Relaxed surfaces of Bi2Te3 (R-3m)

Miller indices refer to the conventional cell with roughly a = 4.4 Å, c = 31.4 Å. A slab's termination, or an adsorbate's site, needn't be the most stable one. Unless it was free, the lattice is the bulk crystal's, which may come from another functional.

A (0001) slab (Bi2Te3), relaxed in r2SCAN+D4:
5
Lattice="4.3998 0 0 -2.1999 3.8103 0 0 0 21.9648" pbc="T T F"
Te 0 0 7.23
Bi 2.2 1.27 8.937
Te 0 2.54 10.982
Bi 0 0 13.028
Te 2.2 1.27 14.735
